Relaxed point defects in FeCo2B (Pnma)

Each is one defect in a periodic cell, named by the atoms that it adds and removes. Nearby atoms may have rearranged, and its site needn't be the most stable one. Unless it was free, the lattice is the bulk crystal's, which may come from another functional.

One Fe vacancy (B24Co48Fe23, net moment 131.3 μB), relaxed in r2SCAN:
95
Lattice="-5.2559 -6.5226 -4.4399 -5.2559 6.5226 -4.4399 0 0 -13.3196" pbc="T T T"
Fe -7.988 -1.636 -19.429
Co -9.587 0.343 -19.273
Co -6.934 -3.615 -18.449
Co -6.934 0.34 -18.436
Co -6.934 2.922 -18.436
B -8.467 1.631 -18.128
B -7.293 -1.629 -17.405
Fe -5.15 1.631 -17.199
Co -8.819 -0.347 -17.066
Co -6.193 -2.964 -16.257
Co -6.188 -0.353 -16.225
Co -6.188 3.614 -16.225
Fe -7.776 1.631 -16.088
B -4.675 -1.674 -15.904
B -4.675 4.936 -15.904
B -5.79 -4.892 -15.373
B -5.844 1.631 -15.172
Fe -7.97 -1.653 -15.005
Fe -2.732 -1.625 -14.989
Co -4.315 0.342 -14.854
Co -4.315 2.919 -14.854
Co -4.331 -3.604 -14.833
Co -9.571 0.333 -14.845
Co -6.914 -3.615 -14.019
Co -6.948 0.336 -14.01
Co -1.678 0.354 -14.009
Co -6.948 2.925 -14.01
Fe -5.357 -1.63 -13.865
Fe -5.357 4.891 -13.865
B -8.467 1.631 -13.675
B -3.201 1.631 -13.654
B -7.295 -1.621 -12.966
B -2.037 -1.632 -12.965
Fe -5.137 -4.892 -12.754
Fe -5.151 1.631 -12.774
Co -3.563 -2.914 -12.626
Co -8.829 -0.346 -12.621
Co -3.563 -0.339 -12.635
Co -3.563 3.601 -12.635
Co -6.19 -2.916 -11.792
Co -6.2 -0.335 -11.781
Co -0.937 -0.297 -11.817
Co -6.2 3.597 -11.781
Fe -7.786 1.631 -11.643
Fe -2.517 1.631 -11.63
B -4.667 -1.621 -11.447
B -4.667 4.883 -11.447
B -5.838 -4.892 -10.732
B -5.845 1.631 -10.743
Fe -2.714 -1.608 -10.565
Fe -7.988 -1.627 -10.55
Co -4.315 -3.594 -10.405
Co -4.316 0.339 -10.409
Co -9.569 0.366 -10.396
Co -4.316 2.922 -10.409
Co -6.951 -3.599 -9.569
Co -6.969 0.359 -9.562
Co -1.658 0.354 -9.58
Co -6.969 2.902 -9.562
Fe -5.372 -1.619 -9.419
Fe -5.372 4.88 -9.419
B -3.201 1.631 -9.249
B -8.569 1.631 -9.148
B -7.315 -1.616 -8.505
B -2.039 -1.64 -8.526
Fe -5.153 -4.892 -8.349
Fe -5.149 1.631 -8.338
Co -3.573 -2.916 -8.181
Co -8.827 -0.322 -8.193
Co -3.55 -0.336 -8.195
Co -3.55 3.597 -8.195
Co -6.188 -2.915 -7.351
Co -0.934 -0.345 -7.352
Co -6.199 -0.331 -7.344
Co -6.199 3.592 -7.344
Fe -7.807 1.631 -7.194
Fe -2.517 1.631 -7.211
B -4.67 -1.619 -7.016
B -4.67 4.88 -7.016
B -5.84 -4.892 -6.342
B -5.847 1.631 -6.308
Fe -2.733 -1.634 -6.11
Co -4.313 -3.627 -5.956
Co -4.317 0.341 -5.969
Co -4.317 2.921 -5.969
Co -1.695 0.338 -5.129
Fe -5.356 -1.65 -4.988
Fe -5.356 4.911 -4.988
B -3.218 1.631 -4.791
B -2.059 -1.646 -4.065
Co -3.571 -2.939 -3.753
Co -3.576 -0.347 -3.747
Co -3.576 3.609 -3.747
Co -0.932 -0.347 -2.912
Fe -2.524 1.631 -2.769

One Co vacancy (B24Co47Fe24, net moment 132.4 μB), relaxed in r2SCAN:
95
Lattice="-5.2559 -6.5226 -4.4399 -5.2559 6.5226 -4.4399 0 0 -13.3196" pbc="T T T"
Fe -8.047 -1.543 -19.434
Co -6.957 -3.572 -18.463
Co -6.884 0.353 -18.415
Co -6.965 2.904 -18.441
B -8.492 1.534 -18.184
B -7.299 -1.613 -17.415
Fe -5.168 -4.878 -17.191
Fe -5.139 1.628 -17.204
Co -8.83 -0.328 -17.109
Co -6.191 -2.915 -16.228
Co -6.177 -0.35 -16.206
Co -6.213 3.592 -16.241
Fe -7.782 1.621 -16.113
B -4.677 4.84 -15.961
B -4.656 -1.64 -15.894
B -5.844 1.638 -15.18
B -5.762 -5.02 -15.132
Fe -7.994 -1.618 -15.01
Fe -2.733 -1.631 -14.972
Co -9.573 0.348 -14.854
Co -4.327 2.942 -14.852
Co -4.333 -3.669 -14.847
Co -4.31 0.349 -14.843
Co -6.935 -3.603 -14.033
Co -6.946 0.346 -14.009
Co -1.683 0.348 -13.993
Co -6.943 2.934 -14.019
Fe -5.358 -1.64 -13.875
Fe -5.326 5.009 -13.942
B -8.467 1.641 -13.683
B -3.211 1.651 -13.67
B -7.297 -1.626 -12.977
B -2.036 -1.595 -12.932
Fe -5.144 -4.919 -12.843
Fe -5.154 1.64 -12.772
Co -3.569 -2.917 -12.645
Co -8.825 -0.339 -12.626
Co -3.575 -0.33 -12.627
Co -3.572 3.62 -12.636
Co -6.189 -2.932 -11.81
Co -6.198 -0.341 -11.792
Co -6.198 3.622 -11.807
Co -0.891 -0.336 -11.741
Fe -7.785 1.635 -11.647
Fe -2.496 1.631 -11.642
B -4.674 -1.635 -11.455
B -4.672 4.911 -11.473
B -5.836 -4.891 -10.781
B -5.849 1.633 -10.746
Fe -7.985 -1.631 -10.559
Fe -2.734 -1.619 -10.564
Co -4.318 -3.596 -10.414
Co -9.58 0.342 -10.399
Co -4.322 0.349 -10.413
Co -4.322 2.925 -10.425
Co -6.931 -3.602 -9.581
Co -6.958 0.346 -9.57
Co -1.747 0.358 -9.554
Co -6.952 2.92 -9.573
Fe -5.362 -1.623 -9.423
Fe -5.362 4.895 -9.433
B -8.482 1.627 -9.191
B -3.229 1.653 -9.233
B -2.022 -1.611 -8.556
B -7.303 -1.614 -8.523
Fe -5.148 -4.886 -8.327
Fe -5.164 1.633 -8.341
Co -3.559 -2.909 -8.193
Co -8.833 -0.348 -8.171
Co -3.587 -0.345 -8.182
Co -3.561 3.604 -8.201
Co -0.939 -0.327 -7.363
Co -6.202 -2.908 -7.348
Co -6.198 -0.329 -7.34
Co -6.207 3.594 -7.342
Fe -2.529 1.632 -7.211
Fe -7.838 1.553 -7.136
B -4.674 -1.632 -7.008
B -4.673 4.882 -7.015
B -5.841 -4.886 -6.293
B -5.846 1.632 -6.317
Fe -2.73 -1.628 -6.112
Co -4.312 -3.602 -5.964
Co -4.311 0.347 -5.964
Co -4.315 2.92 -5.974
Co -1.682 0.345 -5.132
Fe -5.349 -1.634 -4.979
Fe -5.37 4.887 -4.985
B -3.205 1.636 -4.79
B -2.044 -1.642 -4.081
Co -3.545 3.586 -3.757
Co -3.561 -2.941 -3.726
Co -3.561 -0.345 -3.747
Co -0.94 -0.346 -2.907
Fe -2.518 1.627 -2.756

One B vacancy (B23Co48Fe24, net moment 135.7 μB), relaxed in r2SCAN:
95
Lattice="-5.2559 -6.5226 -4.4399 -5.2559 6.5226 -4.4399 0 0 -13.3196" pbc="T T T"
Fe -8 -1.625 -19.415
Co -9.532 0.351 -19.274
Co -6.939 -3.603 -18.439
Co -6.989 0.357 -18.427
Co -6.989 2.905 -18.427
B -7.294 -1.668 -17.388
Fe -5.143 -4.892 -17.194
Fe -5.187 1.631 -17.249
Co -8.826 -0.389 -17.07
Co -6.17 -2.921 -16.213
Co -6.21 -0.342 -16.231
Fe -7.809 1.631 -16.195
Co -6.21 3.603 -16.231
B -4.667 -1.612 -15.898
B -4.667 4.873 -15.898
B -5.88 1.631 -15.225
B -5.812 -4.892 -15.149
Fe -7.986 -1.642 -14.986
Fe -2.744 -1.637 -14.975
Co -9.565 0.342 -14.85
Co -4.335 0.348 -14.853
Co -4.335 2.913 -14.853
Co -4.276 -3.612 -14.834
Co -6.936 -3.607 -13.998
Co -6.952 0.345 -14.016
Co -1.683 0.341 -13.999
Co -6.952 2.917 -14.016
Fe -5.367 -1.632 -13.874
Fe -5.367 4.893 -13.874
B -8.473 1.631 -13.668
B -3.214 1.631 -13.682
B -7.297 -1.633 -12.96
B -2.038 -1.593 -12.948
Fe -5.026 -4.892 -12.817
Fe -5.163 1.631 -12.778
Co -3.57 -2.872 -12.63
Co -8.823 -0.341 -12.627
Co -3.578 -0.322 -12.631
Co -3.578 3.584 -12.631
Co -6.179 -2.928 -11.797
Co -6.202 -0.339 -11.791
Co -0.914 -0.34 -11.773
Co -6.202 3.6 -11.791
Fe -7.786 1.631 -11.637
Fe -2.507 1.631 -11.639
B -4.676 -1.616 -11.431
B -4.676 4.878 -11.431
B -5.827 -4.892 -10.787
B -5.845 1.631 -10.738
Fe -7.988 -1.639 -10.555
Fe -2.73 -1.62 -10.546
Co -4.309 -3.603 -10.411
Co -9.579 0.335 -10.402
Co -4.319 0.342 -10.406
Co -4.319 2.919 -10.406
Co -6.94 -3.607 -9.575
Co -6.949 0.337 -9.568
Co -1.68 0.346 -9.558
Co -6.949 2.924 -9.568
Fe -5.363 -1.634 -9.411
Fe -5.363 4.896 -9.411
B -8.474 1.631 -9.245
B -3.212 1.631 -9.23
B -7.304 -1.636 -8.52
B -2.041 -1.628 -8.521
Fe -5.155 -4.892 -8.333
Fe -5.151 1.631 -8.324
Co -3.567 -2.92 -8.188
Co -8.824 -0.349 -8.181
Co -3.566 -0.341 -8.19
Co -3.566 3.602 -8.19
Co -0.923 -0.333 -7.358
Co -6.198 -2.923 -7.345
Co -6.21 -0.338 -7.334
Co -6.21 3.6 -7.334
Fe -7.782 1.631 -7.225
Fe -2.517 1.631 -7.207
B -4.675 -1.629 -7.017
B -4.675 4.89 -7.017
B -5.843 -4.892 -6.298
B -5.868 1.631 -6.298
Fe -2.732 -1.622 -6.115
Co -4.323 -3.596 -5.962
Co -4.317 0.346 -5.977
Co -4.317 2.915 -5.977
Co -1.684 0.346 -5.135
Fe -5.373 -1.609 -4.99
Fe -5.373 4.87 -4.99
B -3.218 1.631 -4.79
B -2.048 -1.625 -4.08
Co -3.572 -0.329 -3.756
Co -3.572 3.59 -3.756
Co -3.568 -2.912 -3.741
Co -0.942 -0.338 -2.905
Fe -2.528 1.631 -2.758
